Relaxed structures: In0.5Ga0.5As/Al0.4375Ga0.5625As on AlAs(001)

Each layer is strained to the substrate's lattice, and an alloy is one quasirandom cell.

A superlattice of the two layers (Al10As48Ga26In12), relaxed in r2SCAN:
96
Lattice="8.0115 0 0 0 8.0115 0 0 0 35.1495" pbc="T T T"
Ga 4.02 4.016 0.707
Ga 7.986 4.024 0.703
Ga 4.03 7.991 0.724
In 7.989 8.002 0.776
As 1.998 4.008 2.07
As 2.125 0.006 2.207
As 6.001 4.079 2.155
As 5.887 7.925 2.294
Ga 5.961 5.958 3.724
In 5.97 2.04 3.778
In 2.054 2.053 3.773
In 2.039 5.968 3.767
As 7.891 6.002 5.195
As 0.008 1.993 5.337
As 4.118 5.902 5.326
As 4.011 2.113 5.469
In 7.975 4.043 6.895
Ga 4.052 4.052 6.909
In 4.042 7.972 6.906
In 7.962 7.958 6.903
As 2.108 4.112 8.362
As 5.91 4.012 8.482
As 1.997 7.9 8.484
As 6.001 0.008 8.604
In 2.037 2.039 9.933
Ga 2.045 5.965 9.93
Ga 5.977 5.978 9.938
Ga 5.964 2.048 9.952
As 0.003 5.901 11.28
As 7.905 2.121 11.395
As 4.013 6 11.405
As 4.105 2.002 11.52
In 7.977 7.979 12.833
Ga 4.037 4.039 12.879
Ga 7.967 4.053 12.858
Ga 4.051 7.969 12.876
As 1.99 4.014 14.209
As 2.093 0.003 14.291
As 6.007 4.119 14.343
As 5.929 7.899 14.424
In 2.021 2.031 15.88
In 5.997 2.024 15.887
In 2.012 5.99 15.886
Ga 5.986 5.988 15.925
As 7.921 6.005 17.422
As 0.005 2.005 17.509
As 4.008 2.021 17.536
As 4.082 5.992 17.455
Ga 4.022 4.027 18.91
Al 7.997 4.025 18.864
Ga 4.02 7.995 18.88
Al 7.996 7.991 18.858
As 1.992 4.025 20.281
As 6.021 4.009 20.314
As 1.995 7.991 20.27
As 6.015 8.008 20.302
Al 2.001 2.002 21.674
Ga 6.009 2.002 21.716
Ga 2.002 6.009 21.713
Ga 6.01 6.009 21.721
As 0.011 1.999 23.111
As 3.995 2.002 23.107
As 0.002 6.013 23.127
As 4.004 6.009 23.122
Al 0.002 0.003 24.53
Ga 4.006 0.002 24.527
Ga 0.002 4.004 24.526
Ga 4.006 4.004 24.527
As 2.001 0.001 25.941
As 6.012 0.003 25.939
As 2.005 4.004 25.946
As 6.009 4 25.944
Al 2.001 6.011 27.348
Al 2.002 1.999 27.353
Al 6.01 1.998 27.359
Ga 6.008 6.01 27.354
As 0.003 2.001 28.77
As 4.005 1.995 28.758
As 0.005 6.009 28.773
As 4.001 6.016 28.761
Al 0.005 0 30.186
Ga 4.006 0 30.193
Al 0.005 4.004 30.181
Ga 4.006 4.005 30.156
As 2.002 0.008 31.613
As 6.012 0.002 31.597
As 2.021 3.994 31.583
As 5.995 4.003 31.567
Al 2.023 2.015 33.032
Ga 5.992 2.015 32.999
Ga 2.02 5.994 32.996
Ga 5.991 5.995 32.988
As 7.996 2.081 34.387
As 8.007 5.938 34.36
As 4.01 6.008 34.429
As 4.026 1.995 34.461
